Relaxed structures: Fm-3m PbTe(100) on Fm-3m BaTe(100)

5 cells of PbTe(100) on 4 of BaTe(100), with [031] along [011]; the film is strained by −3.5% and −3.5% in the plane and +0.2% along its normal. The learned potential PET-MAD placed the film on the substrate, for up to three pairs of terminations. DFT then relaxed up to 6 Å on each side of the interface, with the rest of the substrate held and the rest of the film rigid, and the same atoms of each slab alone.

The interface (24 Ba, 35 Pb and 59 Te atoms), relaxed in r2SCAN+rVV10:
118
Lattice="9.9285 0 0 0 9.9285 0 0 0 53.76" pbc="T T F"
Te 0.005 0.005 6.594
Te 4.969 0.005 6.594
Te 0.005 4.969 6.594
Te 4.969 4.969 6.594
Ba 2.488 2.485 6.673
Ba 7.453 2.485 6.673
Ba 2.488 7.449 6.673
Ba 7.453 7.449 6.673
Ba 0.006 0.006 10.074
Ba 4.971 0.006 10.074
Te 2.486 2.489 10.095
Te 7.45 2.489 10.095
Ba 0.006 4.97 10.074
Ba 4.971 4.97 10.074
Te 2.486 7.453 10.095
Te 7.45 7.453 10.095
Te 0 0 13.596
Te 4.964 0 13.596
Ba 2.482 2.482 13.596
Ba 7.446 2.482 13.596
Te 0 4.964 13.596
Te 4.964 4.964 13.596
Ba 2.482 7.446 13.596
Ba 7.446 7.446 13.596
Ba 0 0 17.107
Ba 4.964 0 17.107
Te 2.482 2.482 17.107
Te 7.446 2.482 17.107
Ba 0 4.964 17.107
Ba 4.964 4.964 17.107
Te 2.482 7.446 17.107
Te 7.446 7.446 17.107
Te 4.957 0.016 20.6
Ba 2.478 2.483 20.607
Ba 7.431 2.496 20.615
Te 4.949 4.964 20.595
Ba 2.465 7.452 20.594
Ba 7.445 7.457 20.583
Te 9.921 0.028 20.665
Te 9.921 4.95 20.662
Te 2.465 7.4 24.031
Te 7.424 7.522 24.002
Te 2.512 2.437 24.139
Te 7.374 2.567 24.142
Ba 4.917 5.039 24.058
Ba 4.979 9.9 24.069
Ba 9.865 4.984 24.164
Ba 0.03 9.918 24.17
Pb 2.851 1.788 27.305
Pb 6.929 3.494 27.315
Te 9.855 2.672 27.526
Te 5.806 0.642 27.564
Te 3.946 4.659 27.556
Pb 4.875 7.598 27.635
Te 1.866 8.72 27.614
Te 7.883 6.539 27.66
Pb 1.008 5.733 27.785
Pb 8.748 9.525 27.801
Pb 9.844 2.674 30.722
Te 4.87 7.627 30.74
Pb 1.9 8.699 30.749
Pb 5.803 0.705 30.796
Te 2.874 1.705 30.801
Te 6.876 3.621 30.774
Pb 3.942 4.619 30.791
Te 0.942 5.661 30.823
Pb 7.846 6.567 30.76
Te 8.81 9.609 30.827
Te 5.869 0.68 34.085
Pb 2.891 1.673 34.085
Te 9.841 2.665 34.085
Pb 6.862 3.658 34.085
Te 3.884 4.651 34.085
Pb 0.905 5.644 34.085
Te 7.855 6.637 34.085
Pb 4.877 7.63 34.085
Te 1.898 8.622 34.085
Pb 8.848 9.615 34.085
Pb 5.869 0.68 37.344
Te 2.891 1.673 37.344
Pb 9.841 2.665 37.344
Te 6.862 3.658 37.344
Pb 3.884 4.651 37.344
Te 0.905 5.644 37.344
Pb 7.855 6.637 37.344
Te 4.877 7.63 37.344
Pb 1.898 8.622 37.344
Te 8.848 9.615 37.344
Te 5.869 0.68 40.603
Pb 2.891 1.673 40.603
Te 9.841 2.665 40.603
Pb 6.862 3.658 40.603
Te 3.884 4.651 40.603
Pb 0.905 5.644 40.603
Te 7.855 6.637 40.603
Pb 4.877 7.63 40.603
Te 1.898 8.622 40.603
Pb 8.848 9.615 40.603
Te 2.889 1.671 43.85
Te 6.861 3.657 43.85
Te 0.904 5.642 43.85
Te 4.875 7.628 43.85
Te 8.846 9.614 43.85
Pb 5.868 0.679 44.009
Pb 9.84 2.665 44.009
Pb 3.883 4.651 44.009
Pb 7.854 6.636 44.009
Pb 1.897 8.622 44.009
Pb 2.899 1.671 46.954
Pb 6.871 3.657 46.954
Pb 0.914 5.643 46.954
Pb 4.885 7.628 46.954
Pb 8.857 9.614 46.954
Te 5.876 0.676 47.182
Te 9.848 2.662 47.182
Te 3.891 4.647 47.182
Te 7.862 6.633 47.182
Te 1.905 8.618 47.182

The strained slab of Fm-3m PbTe(100) alone (35 Pb and 35 Te atoms), relaxed in r2SCAN+rVV10:
70
Lattice="9.9285 0 0 0 9.9285 0 0 0 33.6" pbc="T T F"
Te 5.854 0.702 6.96
Te 9.825 2.688 6.964
Te 3.868 4.671 6.963
Te 7.839 6.657 6.962
Te 1.882 8.641 6.966
Pb 2.876 1.692 7.198
Pb 6.849 3.681 7.196
Pb 0.89 5.666 7.195
Pb 4.863 7.652 7.196
Pb 8.835 9.638 7.197
Pb 5.857 0.696 10.133
Pb 9.824 2.681 10.132
Pb 3.873 4.667 10.133
Pb 7.845 6.656 10.132
Pb 1.884 8.638 10.133
Te 2.875 1.691 10.294
Te 6.846 3.674 10.294
Te 0.889 5.656 10.293
Te 4.863 7.645 10.294
Te 8.832 9.63 10.293
Te 5.853 0.699 13.543
Pb 2.874 1.692 13.543
Te 9.824 2.684 13.543
Pb 6.846 3.677 13.543
Te 3.867 4.67 13.543
Pb 0.888 5.663 13.543
Te 7.838 6.656 13.543
Pb 4.86 7.649 13.543
Te 1.881 8.641 13.543
Pb 8.831 9.634 13.543
Pb 5.853 0.699 16.802
Te 2.874 1.692 16.802
Pb 9.824 2.684 16.802
Te 6.846 3.677 16.802
Pb 3.867 4.67 16.802
Te 0.888 5.663 16.802
Pb 7.838 6.656 16.802
Te 4.86 7.649 16.802
Pb 1.881 8.641 16.802
Te 8.831 9.634 16.802
Te 5.853 0.699 20.061
Pb 2.874 1.692 20.061
Te 9.824 2.684 20.061
Pb 6.846 3.677 20.061
Te 3.867 4.67 20.061
Pb 0.888 5.663 20.061
Te 7.838 6.656 20.061
Pb 4.86 7.649 20.061
Te 1.881 8.641 20.061
Pb 8.831 9.634 20.061
Te 2.873 1.69 23.307
Te 6.844 3.676 23.307
Te 0.887 5.662 23.307
Te 4.858 7.647 23.307
Te 8.83 9.633 23.307
Pb 5.852 0.698 23.467
Pb 9.823 2.684 23.467
Pb 3.866 4.67 23.467
Pb 7.837 6.655 23.467
Pb 1.88 8.641 23.467
Pb 2.883 1.69 26.412
Pb 6.854 3.676 26.412
Pb 0.897 5.662 26.412
Pb 4.868 7.647 26.412
Pb 8.84 9.633 26.412
Te 5.86 0.695 26.64
Te 9.831 2.68 26.64
Te 3.874 4.666 26.64
Te 7.845 6.652 26.64
Te 1.888 8.637 26.64
